Relaxed structures from a DFT study of the (10-11)[1-210] symmetric tilt grain boundary in hcp Ru

They can include metastable forms and reference structures, such as a clean host or a free molecule. Learned potentials proposed many of the starting structures, and made any amorphous part.

One form of the boundary (Ru28), relaxed in r2SCAN:
{"group": "Cmcm", "cell": {"a": 2.704, "b": 9.727, "c": 28.861}, "sites": [["Ru", "4c", 0, 0.0242, 0.75], ["Ru", "4c", 0, 0.294, 0.75], ["Ru", "8f", 0, 0.0591, 0.6123], ["Ru", "8f", 0, 0.1732, 0.5295], ["Ru", "8f", 0, 0.21, 0.1012], ["Ru", "8f", 0, 0.3289, 0.1847], ["Ru", "8f", 0, 0.4061, 0.6711], ["Ru", "8f", 0, 0.4426, 0.5415]]}

The boundary's supercell (Ru140), relaxed in r2SCAN:
140
Lattice="6.7603 -4.8633 0 6.7603 4.8633 0 0 0 28.8611" pbc="T T T"
Ru 2.028 0.383 0.958
Ru 4.732 0.383 0.958
Ru 7.436 0.384 0.958
Ru 10.14 0.383 0.958
Ru 12.844 0.383 0.958
Ru 3.38 -1.863 1.279
Ru 6.084 -1.862 1.279
Ru 8.788 -1.863 1.279
Ru 4.732 3.001 1.279
Ru 7.436 3.001 1.279
Ru 4.732 -3.359 2.976
Ru 7.435 -3.358 2.975
Ru 3.38 1.505 2.976
Ru 6.083 1.505 2.975
Ru 8.788 1.505 2.975
Ru 2.027 -0.782 3.367
Ru 4.731 -0.781 3.367
Ru 7.436 -0.782 3.368
Ru 10.14 -0.781 3.367
Ru 6.083 4.081 3.368
Ru 3.379 -2.208 5.253
Ru 6.083 -2.208 5.253
Ru 8.787 -2.208 5.254
Ru 0.675 0.416 5.254
Ru 3.379 0.416 5.254
Ru 6.083 0.416 5.253
Ru 8.788 0.416 5.254
Ru 11.491 0.416 5.254
Ru 4.731 2.655 5.254
Ru 7.435 2.655 5.252
Ru 2.027 -0.782 7.14
Ru 4.731 -0.783 7.139
Ru 7.435 -0.782 7.14
Ru 10.14 -0.783 7.14
Ru 6.084 4.081 7.14
Ru 4.731 -3.359 7.532
Ru 7.435 -3.36 7.531
Ru 3.38 1.504 7.532
Ru 6.083 1.504 7.532
Ru 8.788 1.504 7.532
Ru 3.38 -1.864 9.229
Ru 6.084 -1.864 9.228
Ru 8.788 -1.864 9.228
Ru 4.731 2.999 9.228
Ru 7.436 2.999 9.228
Ru 2.028 0.381 9.55
Ru 4.732 0.382 9.549
Ru 7.436 0.382 9.549
Ru 10.14 0.382 9.549
Ru 12.844 0.382 9.549
Ru 4.732 -2.995 11.274
Ru 7.436 -2.996 11.273
Ru 3.38 1.868 11.273
Ru 6.084 1.868 11.274
Ru 8.788 1.868 11.274
Ru 3.38 -0.751 11.617
Ru 6.084 -0.752 11.617
Ru 8.788 -0.751 11.617
Ru 11.492 -0.751 11.617
Ru 7.436 4.112 11.616
Ru 6.084 -4.114 13.321
Ru 2.028 0.749 13.321
Ru 4.732 0.749 13.321
Ru 7.436 0.75 13.321
Ru 10.141 0.749 13.321
Ru 4.732 -1.869 13.665
Ru 7.437 -1.869 13.664
Ru 10.141 -1.87 13.664
Ru 6.084 2.994 13.665
Ru 8.789 2.994 13.665
Ru 0.677 -0.383 15.389
Ru 3.381 -0.383 15.388
Ru 6.085 -0.384 15.388
Ru 8.789 -0.383 15.388
Ru 11.493 -0.383 15.388
Ru 6.085 -3.001 15.709
Ru 8.789 -3.001 15.709
Ru 4.733 1.863 15.709
Ru 7.437 1.862 15.709
Ru 10.141 1.863 15.709
Ru 4.733 -1.505 17.406
Ru 7.437 -1.505 17.406
Ru 10.141 -1.505 17.406
Ru 6.085 3.358 17.406
Ru 8.789 3.359 17.406
Ru 7.438 -4.081 17.798
Ru 3.38 0.781 17.798
Ru 6.085 0.782 17.798
Ru 8.789 0.781 17.798
Ru 11.493 0.782 17.798
Ru 6.085 -2.655 19.683
Ru 8.789 -2.655 19.685
Ru 2.029 -0.416 19.684
Ru 4.733 -0.416 19.684
Ru 7.437 -0.416 19.684
Ru 10.141 -0.416 19.684
Ru 12.845 -0.416 19.684
Ru 4.733 2.208 19.684
Ru 7.437 2.208 19.684
Ru 10.141 2.208 19.683
Ru 7.437 -4.081 21.57
Ru 3.381 0.783 21.57
Ru 6.085 0.782 21.571
Ru 8.789 0.783 21.57
Ru 11.493 0.782 21.571
Ru 4.733 -1.504 21.962
Ru 7.437 -1.504 21.962
Ru 10.141 -1.504 21.962
Ru 6.085 3.36 21.962
Ru 8.789 3.359 21.963
Ru 6.085 -2.999 23.659
Ru 8.789 -2.999 23.659
Ru 4.733 1.864 23.659
Ru 7.436 1.864 23.659
Ru 10.141 1.864 23.659
Ru 0.676 -0.382 23.98
Ru 3.381 -0.382 23.98
Ru 6.085 -0.382 23.98
Ru 8.789 -0.382 23.98
Ru 11.493 -0.381 23.98
Ru 4.732 -1.868 25.704
Ru 7.436 -1.868 25.704
Ru 10.141 -1.868 25.704
Ru 6.084 2.996 25.704
Ru 8.789 2.995 25.704
Ru 6.085 -4.112 26.047
Ru 2.028 0.751 26.047
Ru 4.732 0.751 26.047
Ru 7.436 0.752 26.047
Ru 10.14 0.751 26.047
Ru 3.38 -0.749 27.752
Ru 6.084 -0.75 27.752
Ru 8.788 -0.749 27.752
Ru 11.492 -0.749 27.752
Ru 7.436 4.114 27.752
Ru 4.731 -2.994 28.095
Ru 7.437 -2.994 28.095
Ru 3.38 1.87 28.095
Ru 6.084 1.869 28.095
Ru 8.788 1.869 28.095

The cleaved cell (Ru28), relaxed in r2SCAN:
28
Lattice="2.7041 0 0 -1.352 4.8633 0 0 0 41.8611" pbc="T T F"
Ru 0.672 4.145 7.484
Ru 0.672 1.488 7.775
Ru -0.681 3.03 9.424
Ru 2.024 0.397 9.747
Ru 0.672 1.879 11.498
Ru -0.681 4.121 11.841
Ru 2.024 0.755 13.535
Ru 0.672 2.999 13.889
Ru -0.681 4.48 15.61
Ru 2.024 1.864 15.928
Ru 0.672 3.358 17.624
Ru 0.672 0.782 18.019
Ru 2.024 2.201 19.904
Ru 0.672 4.445 19.903
Ru 0.672 0.777 21.79
Ru 0.672 3.356 22.184
Ru 2.024 1.865 23.88
Ru -0.681 4.482 24.204
Ru 0.672 2.994 25.923
Ru 2.024 0.751 26.267
Ru -0.681 4.123 27.974
Ru 0.672 1.877 28.321
Ru 2.024 0.384 30.02
Ru -0.681 3.005 30.364
Ru 0.672 1.521 32.114
Ru 0.672 4.153 32.436
Ru -0.681 2.612 34.085
Ru 0.672 0.405 34.377
